Relaxed structures from a DFT study of a Si vacancy near the interface of HfO2/SiO2 on Si0.75Ge0.25(001) strained to Si

They can include metastable forms and reference structures, such as a clean host or a free molecule. Learned potentials proposed many of the starting structures, and made any amorphous part.

A periodic cell (Ge44H8Hf66O260Si199, charge -2), relaxed in HSE06:
577
Lattice="10.8885 10.8885 0 -10.8885 10.8885 0 1.0626 -0.3853 38.1647" pbc="T T T"
O -2.563 8.132 0.137
O -8.034 13.634 0.072
O 2.852 13.639 0.076
O -2.559 19.01 0.123
Si -1.399 9.263 0.234
Si -6.841 14.74 0.245
Si 4.042 14.748 0.245
Si -1.408 20.154 0.222
Si 1.607 1.735 0.344
Si 2.008 7.06 0.315
Si -6.808 9.369 0.307
Si 4.075 9.383 0.298
Si 1.606 12.625 0.35
Si 1.996 17.942 0.322
Si -3.659 6.976 0.44
Si -3.677 17.872 0.42
Si -1.749 3.565 0.514
Si -3.392 12.682 0.524
Si 7.497 12.691 0.519
Si -1.75 14.446 0.517
Si 0.261 8.138 1.534
Si 0.243 19.024 1.529
Ge 5.593 8.18 1.649
Ge -8.053 10.929 1.558
Ge 2.835 10.937 1.568
Si 8.509 10.932 1.649
Si -5.212 13.66 1.638
Si 5.677 13.68 1.628
Si 3.071 5.498 1.652
Ge -5.284 8.173 1.665
Si -2.376 10.928 1.663
Si 3.049 16.377 1.669
Ge 0.074 2.754 1.772
Ge -2.545 5.392 1.777
Ge 0.07 13.636 1.783
Ge -2.583 16.271 1.751
Si -6.587 12.245 2.948
Si 4.299 12.276 2.943
Ge 1.56 4.203 3.009
Si -1.02 6.775 3.012
Si -9.374 9.523 2.989
Si 1.536 9.511 3.004
Ge -3.853 9.6 3.014
Ge 7.017 9.618 2.987
Ge 1.535 15.094 3.041
Si -1.097 17.682 2.984
Si -6.557 6.794 3.126
Si 4.34 6.798 3.125
Si -1.119 1.29 3.178
Si -3.964 4.1 3.151
Si -1.119 12.174 3.195
Si -3.983 14.992 3.156
Si -2.527 2.724 4.436
Ge -2.446 8.145 4.38
Si -7.985 8.195 4.383
Si 2.933 8.196 4.406
Si -5.271 10.928 4.399
Si 5.613 10.951 4.37
Ge -7.953 13.606 4.354
Si -2.551 13.602 4.433
Ge 2.928 13.611 4.382
Ge -2.534 19.025 4.382
Si -5.235 5.471 4.533
Si 0.285 5.516 4.504
Si 5.635 5.464 4.546
Si -10.642 10.836 4.487
Si 0.268 10.837 4.489
Si 0.163 16.395 4.466
Si 6.984 12.264 5.747
Si 1.581 1.365 5.804
Si -1.125 4.098 5.785
Si 4.203 4.111 5.791
Si -3.833 6.823 5.839
Si -6.61 9.544 5.779
Si -1.09 9.489 5.811
Si 9.711 9.517 5.772
Si 4.337 9.552 5.764
Si 1.582 12.243 5.838
Si -3.905 12.256 5.774
Si -1.213 15 5.814
Si 4.259 14.99 5.796
Si 1.544 17.745 5.763
Si 1.733 6.776 5.859
Si 6.919 6.899 5.889
Ge -2.512 10.873 7.133
Ge 8.329 10.882 7.147
Ge -5.298 13.623 7.129
Si 0.238 2.751 7.175
Si -2.454 5.47 7.182
Ge 0.28 8.107 7.183
Si -5.228 8.192 7.168
Si -7.933 10.93 7.173
Si 2.987 10.899 7.166
Si 0.181 13.626 7.161
Ge 5.618 13.604 7.152
Si -2.579 16.394 7.178
Ge 2.891 16.368 7.159
Ge 0.147 19.035 7.177
Si 5.406 8.102 7.289
Ge 3.255 5.603 7.39
Si -1.151 1.375 8.498
Ge -3.88 4.121 8.54
Si 1.627 4.155 8.482
Si -6.578 6.816 8.533
Si 6.916 9.499 8.484
Ge -9.344 9.569 8.539
Si -1.162 12.253 8.531
Si 1.518 14.997 8.544
Si -1.117 6.79 8.599
Ge 1.758 9.411 8.591
Si -3.874 9.532 8.56
Si 4.294 12.249 8.586
Si -6.605 12.268 8.583
Ge -4.111 15.176 8.566
Si -1.226 17.693 8.595
Si 5.157 5.728 9.829
Ge -2.509 2.703 9.946
Si 2.914 2.792 9.895
Si 0.278 5.439 9.933
Si -5.261 5.47 9.933
Ge 3.385 7.887 9.884
Ge -7.941 8.171 9.942
Si -2.506 8.176 9.924
Si 8.267 8.189 9.914
Si 0.212 10.83 9.87
Si -5.208 10.914 9.921
Si 5.705 10.91 9.929
Si 10.998 10.886 9.903
Ge -2.627 13.652 9.898
Si 2.936 13.681 9.882
Si 0.169 16.343 9.931
Si 1.53 1.381 11.111
Si 1.538 12.279 11.104
Si 6.811 6.829 11.18
Si -1.239 15.008 11.247
Si -1.151 4.126 11.256
Si 4.261 4.135 11.343
Si -3.898 6.83 11.259
Si 1.66 6.817 11.275
Si -1.169 9.54 11.326
Si 4.394 9.549 11.287
Si 9.639 9.532 11.32
Si -6.525 9.552 11.27
Si 4.293 15.005 11.335
Si 1.535 17.693 11.308
Si -3.903 12.243 11.375
Si 7.005 12.238 11.38
Ge 0.169 2.654 12.537
Ge -7.955 10.98 12.488
Ge 2.942 10.983 12.473
Ge 0.132 13.545 12.501
Si 0.244 8.164 12.627
Ge -2.664 16.379 12.592
Si 0.164 19.067 12.649
Ge -2.547 5.473 12.658
Si 2.945 5.514 12.734
Ge -5.208 8.18 12.725
Si -5.259 13.63 12.727
Si 5.649 13.622 12.735
Si 2.956 16.422 12.682
Ge 5.697 8.216 12.772
Si -2.55 10.864 12.76
Si 8.326 10.868 12.797
Ge 1.529 14.96 13.849
Ge 1.54 4.06 13.909
Si -9.274 9.578 13.853
Si 1.635 9.589 13.853
Si -1.137 6.852 14.034
Si -6.621 12.219 14.041
Si -1.138 12.205 14.04
Si 4.268 12.222 14.037
Si -1.23 17.73 13.998
Si 9.764 12.207 14.055
Si -3.939 15.002 14.116
Si 6.978 14.993 14.119
Si 4.225 6.92 14.18
Si 4.226 17.795 14.164
Ge -3.857 9.522 14.314
Ge 7.035 9.539 14.369
Si 2.626 2.479 15.228
Si -0.009 5.206 15.219
Si 2.617 13.388 15.195
Si -0.04 16.104 15.156
Si 0.538 0.167 15.286
Si -2.201 2.971 15.296
Si -7.644 8.767 15.319
Si 3.251 8.777 15.331
Si 0.537 11.065 15.269
Si -2.216 13.863 15.274
Si -5.041 5.757 15.417
Si 5.833 5.766 15.435
Si -5.845 10.417 15.353
Si 5.037 10.437 15.378
Si -2.634 7.827 15.592
Si 8.236 7.827 15.614
O 1.55 12.267 15.721
O 1.567 1.349 15.751
O -1.123 4.116 15.799
O -1.115 14.992 15.763
O -3.822 6.747 15.866
O 7.055 6.744 15.909
H 0.739 5.822 16.336
H 0.701 16.747 16.265
O 3.068 3.262 16.586
O -2.761 13.109 16.627
O 8.141 13.097 16.642
O 3.05 14.18 16.552
O 0.293 10.257 16.689
O 0.294 21.122 16.697
O 2.471 8.666 16.814
H -5.607 10.834 16.767
H 5.25 10.88 16.788
O 2.48 19.54 16.808
O 5.132 5.374 16.862
O 5.149 16.273 16.85
O -1.994 8.057 17.105
O -1.976 18.945 17.108
Si 1.268 9.373 17.651
Si 1.279 20.247 17.655
Si 2.587 3.374 18.115
Si -3.034 13.596 18.136
Si 7.857 13.597 18.145
Si 2.584 14.27 18.089
O -4.432 14.409 18.112
O 6.462 14.414 18.101
O 1.065 3.975 18.231
O -0.851 5.915 18.187
O 1.066 14.871 18.217
O -0.847 16.798 18.179
Si 5.305 4.64 18.271
Si -1.101 7.506 18.342
Si 5.311 15.532 18.259
Si -1.09 18.388 18.345
O 0.325 8.263 18.362
O 0.341 19.136 18.372
O -1.669 3.468 18.637
O -1.668 14.352 18.622
O 2.662 12.803 18.741
O 3.814 4.22 18.787
Si -0.39 4.482 18.796
O -8.929 10.261 18.821
O 1.942 10.271 18.825
O -8.225 12.8 18.775
O 3.817 15.109 18.761
Si -0.39 15.366 18.787
O -3.39 12.36 19.095
O 7.491 12.366 19.106
O -4.962 5.572 19.445
O 5.928 5.572 19.449
Si -8.842 11.632 19.674
Si 2.047 11.649 19.661
O -1.869 7.757 19.786
O -1.862 18.639 19.786
O 0.539 1.239 20.047
O 0.545 12.155 20.047
O -4.228 10.071 20.133
O 6.653 10.072 20.134
O -0.177 4.696 20.376
Si -3.36 11.431 20.398
Si 7.521 11.431 20.403
O -0.179 15.575 20.369
O -1.774 11.129 20.636
O 9.105 11.124 20.642
Si -4.523 5.182 20.953
O -7.988 11.451 21.031
O 2.908 11.471 21.015
Si -4.521 16.069 20.956
Si -0.512 1.015 21.222
O -3.083 4.532 21.248
Si -0.505 11.911 21.219
O -3.08 15.419 21.25
Si -1.7 7.979 21.381
Hf -4.899 8.787 21.444
Hf 5.989 8.784 21.446
Si -1.697 18.867 21.38
O -5.625 15.046 21.598
O 5.261 15.047 21.593
O 6.36 6.649 21.668
O -4.531 6.65 21.664
O 3.233 5.759 21.836
O -0.55 8.938 21.8
O -3.84 12.103 21.78
O 7.041 12.105 21.784
O 3.235 16.65 21.834
O -0.545 19.825 21.796
Hf -1.188 4.452 21.977
O 4.146 8.226 22.049
Hf -1.185 15.343 21.975
O -0.866 2.4 22.065
O -6.742 8.228 22.055
O -0.865 13.291 22.068
O -1.583 6.564 22.225
O -3.052 8.544 22.196
O 7.84 8.543 22.194
O -1.579 17.452 22.227
O 2.838 3.147 22.335
O 1.55 7.707 22.316
O 2.835 14.039 22.331
O 1.55 18.594 22.319
Si 3.874 4.368 22.355
Si 3.873 15.258 22.353
O 0.152 0.273 22.503
Si 3.008 7.188 22.536
O 0.163 11.165 22.496
Si 3.008 18.078 22.539
O -5.473 10.247 22.733
O 5.417 10.244 22.734
Hf -7.77 11.92 22.931
Hf 3.117 11.924 22.92
O 0.374 4.798 23.311
Hf 0.693 9.236 23.297
O 0.376 15.688 23.31
Hf 0.691 20.123 23.299
O 2.593 9.96 23.443
Hf -3.323 6.622 23.479
O -8.299 9.956 23.452
Hf -3.322 17.512 23.48
Hf -4.319 11.734 23.671
Hf 6.566 11.733 23.674
O -6.011 12.815 23.728
O 4.873 12.812 23.728
O 1.574 1.818 23.886
O 1.578 12.708 23.886
O 3.83 4.597 24.011
O -4.431 5 23.989
O 3.83 15.486 24.009
O -4.429 15.889 23.99
Hf -0.462 1.541 24.113
O -2.047 4.859 24.109
Hf -0.459 12.43 24.111
O -2.046 15.748 24.11
O 3.339 7.208 24.209
O -5.017 7.597 24.213
O 5.872 7.599 24.212
O -2.492 12.864 24.162
O 8.395 12.865 24.163
O 3.34 18.095 24.21
Hf 1.832 3.828 24.337
Hf -6.447 9.187 24.284
Hf 4.439 9.19 24.285
Hf 1.833 14.717 24.337
O 0.564 7.826 24.826
O 0.563 18.714 24.828
Hf -0.476 6.029 24.887
O -2.174 7.431 24.94
O -0.254 10.61 24.896
O 10.632 10.609 24.901
Hf -0.475 16.917 24.888
O -2.173 18.321 24.941
O -4.675 10.152 25.05
O 6.213 10.152 25.052
Hf 5.033 5.912 25.153
O -7.184 11.215 25.234
O 3.705 11.211 25.238
Hf -3.399 14.49 25.176
Hf 7.487 14.49 25.177
Hf 5.032 16.799 25.154
O 0.106 3.059 25.423
O 0.107 13.948 25.422
O 1.365 5.481 25.614
O 1.365 16.369 25.616
O -4.326 12.561 25.681
O 6.561 12.562 25.681
Hf -6.362 13.069 25.864
Hf 4.524 13.066 25.864
O 2.705 3.002 26.052
O 2.704 13.892 26.053
O -5.313 14.89 26.096
O 5.573 14.889 26.095
Hf 2.148 7.311 26.173
O -7.187 8.769 26.186
O 3.7 8.767 26.187
Hf 2.148 18.2 26.174
O -4.2 6.262 26.493
O 6.689 6.263 26.493
O 3.744 6.019 26.67
O -2.285 9.761 26.679
O 8.602 9.761 26.682
O 3.745 16.908 26.671
O -1.11 5.994 26.765
O -1.11 16.882 26.766
Hf -2.594 7.572 26.941
Hf 8.294 7.573 26.942
Hf -4.068 10.64 26.91
Hf 6.819 10.641 26.912
O 1.452 0.766 27.021
O 1.276 9.115 27.037
Hf -0.366 10.421 26.952
Hf 10.521 10.421 26.955
O 1.453 11.654 27.02
O 1.276 20.004 27.037
O -2.912 3.748 27.071
Hf -7.874 10.463 27.075
Hf 3.015 10.462 27.076
O -2.91 14.636 27.071
O -0.965 1.449 27.208
O -0.964 12.337 27.206
Hf 0.932 2.704 27.324
Hf 0.932 13.592 27.323
O -6.2 11.782 27.508
O 4.687 11.783 27.51
O -4.391 8.822 27.723
O 6.494 8.823 27.722
Hf -4.384 4.912 28.061
Hf -4.383 15.8 28.06
O 1.937 6.896 28.229
O -0.92 7.928 28.181
O 1.938 17.785 28.229
O -0.92 18.817 28.181
O -3.633 12.024 28.338
O 7.254 12.026 28.339
O -0.508 3.909 28.359
O -0.508 14.797 28.359
O 2.236 3.779 28.48
Hf -2.021 13.38 28.543
Hf 8.868 13.382 28.544
O 2.236 14.668 28.481
O -5.985 14.566 28.634
O 4.903 14.568 28.636
Hf 3.374 5.462 28.657
O -2.869 6.169 28.706
Hf 3.374 16.351 28.658
O -2.869 17.057 28.706
Hf -0.937 5.852 28.91
Hf -0.937 16.74 28.91
O -5.676 6.394 29.007
O 5.212 6.394 29.006
O -8.12 9.711 29.04
O 2.767 9.712 29.041
O -0.272 10.321 29.031
O 10.617 10.321 29.033
Hf 0.825 8.503 29.142
Hf 0.826 19.391 29.142
Hf -5.297 12.764 29.365
Hf 5.591 12.766 29.367
O 0.916 1.863 29.518
O 0.916 12.75 29.518
Hf -5.125 8.331 29.556
Hf 5.762 8.332 29.554
O -3.593 14.348 29.57
O 7.295 14.35 29.572
O -5.485 10.484 29.814
O 5.403 10.486 29.814
O -7.164 12.392 30.053
O 3.725 12.393 30.055
O 0.172 6.927 30.269
O 0.173 17.815 30.268
Hf 2.352 2.965 30.365
O -1.625 12.751 30.426
O 9.264 12.752 30.427
Hf 2.35 13.854 30.366
O 2.89 5.097 30.536
O -3.515 8.207 30.539
O 7.375 8.213 30.533
O 2.888 15.986 30.538
Hf -7.28 10.363 30.69
Hf 3.608 10.364 30.69
Hf 0 11.365 30.747
Hf 10.889 11.366 30.747
O -1.347 4.642 30.912
O -1.347 15.529 30.912
O 0.891 9.348 31.048
O 0.892 20.236 31.047
O -6.476 8.479 31.059
O 4.41 8.48 31.056
O -5.039 13.378 31.402
O 5.848 13.384 31.404
Hf -2.963 14.121 31.565
Hf 7.926 14.124 31.567
O 1.942 0.835 31.757
O 1.06 3.676 31.823
O 1.942 11.725 31.759
O 1.058 14.564 31.825
Si -0.308 4.485 32.129
Si -3.175 8.397 32.105
Si 7.713 8.399 32.1
Si -0.31 15.372 32.13
O 3.508 3.377 32.22
O 3.505 14.267 32.221
O -3.82 15.804 32.24
O -3.813 4.917 32.256
Hf 0.272 7.857 32.318
O -1.717 18.722 32.348
Hf 0.272 18.745 32.315
O 2.397 7.204 32.42
O -1.717 7.833 32.352
O -1.011 10.981 32.438
O 9.875 10.982 32.438
O 2.398 18.091 32.422
O -3.418 9.941 32.483
O 7.469 9.942 32.483
Hf 2.516 5.177 32.626
Hf 2.513 16.065 32.628
Si -6.062 13.477 32.675
Si 4.825 13.48 32.677
O 0.353 5.801 32.773
O -3.079 12.581 32.785
O 7.807 12.582 32.783
O 0.352 16.689 32.773
O -4.379 7.582 32.922
O 6.507 7.581 32.912
O -7.682 9.829 32.859
O 3.208 9.831 32.858
O -6.641 11.992 33.02
O 4.248 11.995 33.023
O 4.732 5.945 33.1
Hf -6.835 7.942 33.136
Hf 4.054 7.943 33.132
Si -2.478 11.127 33.093
Si 8.408 11.129 33.093
O 4.735 16.835 33.107
O -1.12 3.574 33.231
Si -8.15 11.352 33.15
Si 2.739 11.354 33.152
O -1.124 14.464 33.233
Si -4.506 5.933 33.267
Si 6.38 5.932 33.254
O -5.461 14.183 34.011
O 5.423 14.19 34.012
O 0.285 8.71 34.101
O 0.289 19.599 34.095
O 1.915 0.775 34.46
O 1.916 11.662 34.464
O 2.448 5.195 34.578
O 2.448 16.082 34.581
O -3.704 5.84 34.679
O -2.626 10.945 34.711
O 8.255 10.949 34.71
O -3.7 16.723 34.661
Si -0.906 3.42 34.899
Si -0.909 14.307 34.9
O 3.416 7.599 34.975
O 3.417 18.486 34.98
O 0.621 2.87 35.227
O 0.619 13.757 35.225
O -1.26 4.898 35.424
O -1.629 7.451 35.41
O -2.099 13.372 35.415
O 8.79 13.375 35.412
O -1.263 15.784 35.428
O -1.628 18.338 35.394
O 3.484 2.517 35.474
Si -0.136 8.126 35.542
O 3.48 13.408 35.476
Si -5.779 13.662 35.546
Si 5.103 13.671 35.547
Si -0.137 19.015 35.535
Si 1.955 1.94 35.602
Si -2.401 6.048 35.645
Si 2.442 6.438 35.611
Si 1.952 12.829 35.604
Si -2.403 16.937 35.633
Si 2.44 17.326 35.614
Si -3.084 12.112 35.732
Si 7.801 12.119 35.73
O -4.695 12.435 35.657
O 6.191 12.447 35.66
O 0.932 6.961 35.86
O 0.931 17.851 35.859
O -0.062 9.186 36.792
O -5.445 14.65 36.792
O 5.43 14.664 36.792
O -0.068 20.078 36.781
O 1.872 1.238 37.049
O 2.838 5.871 37.075
O -3.003 5.967 37.143
O 1.869 12.132 37.054
O 2.83 16.756 37.08
O -3.022 16.869 37.122
H 5.776 9.575 37.249
O -2.771 11.658 37.232
O 8.114 11.666 37.23
H -0.22 3.616 37.348
H -5.098 9.549 37.257
H -0.209 14.476 37.349
O -6.85 7.878 37.992
O 4.023 7.904 37.977
